Relaxed structures from a DFT study of the Pt vacancy on Al/Pt-terminated fluorite PtAl2(110)

They can include metastable forms and reference structures, such as a clean host or a free molecule. Learned potentials proposed many of the starting structures, and made any amorphous part.

A slab (Al60Pt29), relaxed in r2SCAN with the first 36 atoms held:
89
Lattice="12.5275 0 0 0 11.8111 0 0 0 23" pbc="T T F"
Pt 0 0 6.5
Pt 4.176 0 6.5
Pt 8.352 0 6.5
Al 2.088 1.476 6.5
Al 6.264 1.476 6.5
Al 10.44 1.476 6.5
Al 2.088 4.429 6.5
Al 6.264 4.429 6.5
Al 10.44 4.429 6.5
Pt 0 5.906 6.5
Pt 4.176 5.906 6.5
Pt 8.352 5.906 6.5
Al 2.088 7.382 6.5
Al 6.264 7.382 6.5
Al 10.44 7.382 6.5
Al 2.088 10.335 6.5
Al 6.264 10.335 6.5
Al 10.44 10.335 6.5
Al 0 1.476 8.588
Al 4.176 1.476 8.588
Al 8.352 1.476 8.588
Pt 2.088 2.953 8.588
Pt 6.264 2.953 8.588
Pt 10.44 2.953 8.588
Al 0 4.429 8.588
Al 4.176 4.429 8.588
Al 8.352 4.429 8.588
Al 0 7.382 8.588
Al 4.176 7.382 8.588
Al 8.352 7.382 8.588
Pt 2.088 8.858 8.588
Pt 6.264 8.858 8.588
Pt 10.44 8.858 8.588
Al 0 10.335 8.588
Al 4.176 10.335 8.588
Al 8.352 10.335 8.588
Al 10.43 1.491 10.624
Al 10.438 10.319 10.612
Pt 4.171 11.809 10.635
Pt 12.523 0 10.653
Al 2.09 1.479 10.661
Al 6.271 1.467 10.661
Al 2.1 4.449 10.662
Al 6.268 4.429 10.679
Al 10.424 4.429 10.688
Pt 4.198 5.918 10.657
Pt 8.346 5.92 10.661
Pt 12.514 5.901 10.661
Al 2.092 7.369 10.666
Al 6.268 7.411 10.71
Al 10.435 7.382 10.706
Al 2.097 10.333 10.662
Al 6.261 10.341 10.685
Pt 8.362 11.803 10.672
Al 0.05 1.52 12.697
Al 4.152 1.471 12.69
Al 4.2 4.442 12.721
Al 8.356 4.423 12.717
Al 12.473 4.428 12.73
Al 0.002 7.356 12.733
Al 4.199 7.388 12.732
Al 8.352 7.394 12.729
Al 0.043 10.24 12.672
Al 4.127 10.356 12.728
Al 8.262 1.393 12.845
Pt 6.271 2.927 12.784
Pt 10.399 2.894 12.764
Pt 2.09 2.991 12.774
Pt 2.106 8.827 12.773
Pt 10.448 8.87 12.762
Al 8.377 10.307 12.765
Pt 6.274 8.922 12.87
Pt 10.466 11.793 12.932
Al 6.251 10.773 14.501
Al 10.43 7.214 14.623
Al 1.963 1.361 14.674
Al 2.087 4.523 14.726
Pt 8.348 5.867 14.74
Al 6.263 7.224 14.682
Al 2.092 7.287 14.742
Pt 4.051 0.052 14.751
Al 6.263 4.45 14.817
Al 10.42 4.431 14.816
Pt 4.18 5.888 14.76
Pt 12.515 5.881 14.762
Al 2.025 10.375 14.764
Al 5.988 1.601 14.87
Al 10.589 1.706 14.963
Al 12.227 11.614 14.958
